Relaxed structures: Fm-3m NaBr(100) on Cmcm BaZnOS(010)

4 cells of NaBr(100) on 3 of BaZnOS(010), with [001] along [001]; the film is strained by +3.5% and +0.1% in the plane and −0.5% along its normal. The learned potential PET-MAD placed the film on the substrate, for up to three pairs of terminations. DFT then relaxed up to 6 Å on each side of the interface, with the rest of the substrate held and the rest of the film rigid, and the same atoms of each slab alone.

The interface (18 Ba, 28 Br, 28 Na, 18 O, 18 S and 18 Zn atoms), relaxed in r2SCAN+rVV10:
128
Lattice="0 6.0943 0 -11.7958 0 0 0 0 51.84" pbc="T T F"
S -9.831 1.525 6.71
S -5.899 1.525 6.71
S -1.967 1.525 6.71
Zn -7.866 1.521 7.878
Zn -3.934 1.521 7.878
Zn -0.002 1.521 7.878
Ba -9.829 4.568 7.878
Ba -5.896 4.568 7.878
Ba -1.965 4.568 7.878
O -7.868 3.073 9.172
O -3.936 3.073 9.172
O -0.004 3.073 9.172
O -7.867 6.058 9.162
O -3.935 6.058 9.162
O -0.003 6.058 9.162
Ba -9.826 1.526 10.516
Ba -5.894 1.526 10.516
Ba -1.962 1.526 10.516
Zn -7.864 4.57 10.46
Zn -3.932 4.57 10.46
Zn 0 4.57 10.46
S -9.83 4.571 11.656
S -5.898 4.571 11.656
S -1.966 4.571 11.656
S -7.864 1.524 13.108
S -3.932 1.524 13.108
S 0 1.524 13.108
Ba -7.864 4.571 14.22
Ba -3.932 4.571 14.22
Ba 0 4.571 14.22
Zn -9.83 1.524 14.327
Zn -5.898 1.524 14.327
Zn -1.966 1.524 14.327
O -9.83 0 15.591
O -5.898 0 15.591
O -1.966 0 15.591
O -9.83 3.047 15.591
O -5.898 3.047 15.591
O -1.966 3.047 15.591
Zn -9.83 4.571 16.855
Zn -5.898 4.571 16.855
Zn -1.966 4.571 16.855
Ba -7.864 1.524 16.963
Ba -3.932 1.524 16.963
Ba 0 1.524 16.963
S -7.864 4.571 18.075
S -3.932 4.571 18.075
S 0 4.571 18.075
S -9.801 1.526 19.503
S -5.898 1.526 19.506
S -1.995 1.526 19.503
Zn 0 1.524 20.647
Ba -9.809 4.573 20.64
Ba -1.986 4.573 20.64
Zn -7.839 1.526 20.744
Zn -3.957 1.524 20.744
Ba -5.898 4.573 20.671
O 0 0.036 21.938
O 0.001 3.009 21.941
O -7.843 0.033 22.031
O -3.952 0.029 22.028
O -7.843 3.016 22.034
O -3.953 3.012 22.037
Zn 0 4.571 23.183
Ba -9.88 1.526 23.297
Ba -1.915 1.525 23.297
Zn -7.859 4.574 23.299
Zn -3.937 4.572 23.299
Ba -5.898 1.528 23.413
S -9.869 4.573 24.38
S -1.926 4.572 24.38
S -5.898 4.576 24.486
Br 0 1.536 26.333
Na -0.002 4.587 26.672
Br -5.9 1.542 27.079
Na -5.9 4.591 27.322
Na -8.854 1.547 27.611
Na -2.947 1.554 27.61
Br -8.837 4.595 27.699
Br -2.962 4.6 27.698
Na -5.899 1.55 30.376
Br -5.899 4.598 30.425
Br -0.001 4.599 30.414
Br -8.869 1.551 30.454
Br -2.929 1.553 30.453
Na -0.001 1.552 30.526
Na -8.861 4.598 30.497
Na -2.937 4.601 30.497
Na -8.848 1.552 33.389
Br -5.899 1.552 33.389
Na -2.95 1.552 33.389
Br -0.001 1.552 33.389
Br -8.848 4.6 33.389
Na -5.899 4.6 33.389
Br -2.95 4.6 33.389
Na -0.001 4.6 33.389
Br -8.848 1.552 36.32
Na -5.899 1.552 36.32
Br -2.95 1.552 36.32
Na -0.001 1.552 36.32
Na -8.848 4.6 36.32
Br -5.899 4.6 36.32
Na -2.95 4.6 36.32
Br -0.001 4.6 36.32
Na -8.848 1.552 39.252
Br -5.899 1.552 39.252
Na -2.95 1.552 39.252
Br -0.001 1.552 39.252
Br -8.848 4.6 39.252
Na -5.899 4.6 39.252
Br -2.95 4.6 39.252
Na -0.001 4.6 39.252
Na -11.785 1.559 42.205
Br -8.845 1.55 42.169
Na -5.887 1.559 42.205
Br -2.947 1.55 42.169
Br -11.794 4.598 42.169
Na -8.836 4.606 42.205
Br -5.896 4.598 42.169
Na -2.938 4.606 42.205
Na -8.843 1.552 45.051
Na -2.945 1.552 45.051
Na -11.792 4.6 45.051
Na -5.894 4.6 45.051
Br -11.793 1.549 45.175
Br -5.895 1.549 45.175
Br -8.844 4.596 45.175
Br -2.946 4.596 45.175

The strained slab of Fm-3m NaBr(100) alone (28 Br and 28 Na atoms), relaxed in r2SCAN+rVV10:
56
Lattice="0 6.0943 0 -11.7958 0 0 0 0 30.72" pbc="T T F"
Br -5.899 1.565 6.509
Br 0 1.563 6.508
Br -8.846 4.611 6.509
Br -2.95 4.611 6.511
Na -8.845 1.568 6.632
Na -2.951 1.572 6.634
Na -5.898 4.609 6.634
Na 0 4.63 6.638
Br -8.849 1.562 9.509
Na -5.898 1.568 9.467
Br -2.949 1.561 9.508
Na 0.001 1.564 9.47
Na -8.85 4.611 9.47
Br -5.9 4.61 9.51
Na -2.947 4.609 9.47
Br 0 4.609 9.509
Na -8.85 1.563 12.427
Br -5.901 1.563 12.427
Na -2.952 1.563 12.427
Br -0.003 1.563 12.427
Br -8.85 4.61 12.427
Na -5.901 4.61 12.427
Br -2.952 4.61 12.427
Na -0.003 4.61 12.427
Br -8.85 1.563 15.358
Na -5.901 1.563 15.358
Br -2.952 1.563 15.358
Na -0.003 1.563 15.358
Na -8.85 4.61 15.358
Br -5.901 4.61 15.358
Na -2.952 4.61 15.358
Br -0.003 4.61 15.358
Na -8.85 1.563 18.289
Br -5.901 1.563 18.289
Na -2.952 1.563 18.289
Br -0.003 1.563 18.289
Br -8.85 4.61 18.289
Na -5.901 4.61 18.289
Br -2.952 4.61 18.289
Na -0.003 4.61 18.289
Na -11.787 1.569 21.242
Br -8.847 1.56 21.207
Na -5.889 1.569 21.242
Br -2.949 1.56 21.207
Na -8.838 4.616 21.242
Br -5.898 4.608 21.207
Na -2.94 4.616 21.242
Br 0 4.608 21.207
Na -8.845 1.563 24.089
Na -2.947 1.563 24.089
Na -11.794 4.61 24.089
Na -5.896 4.61 24.089
Br -5.897 1.559 24.212
Br 0.001 1.559 24.212
Br -8.846 4.606 24.212
Br -2.948 4.606 24.212
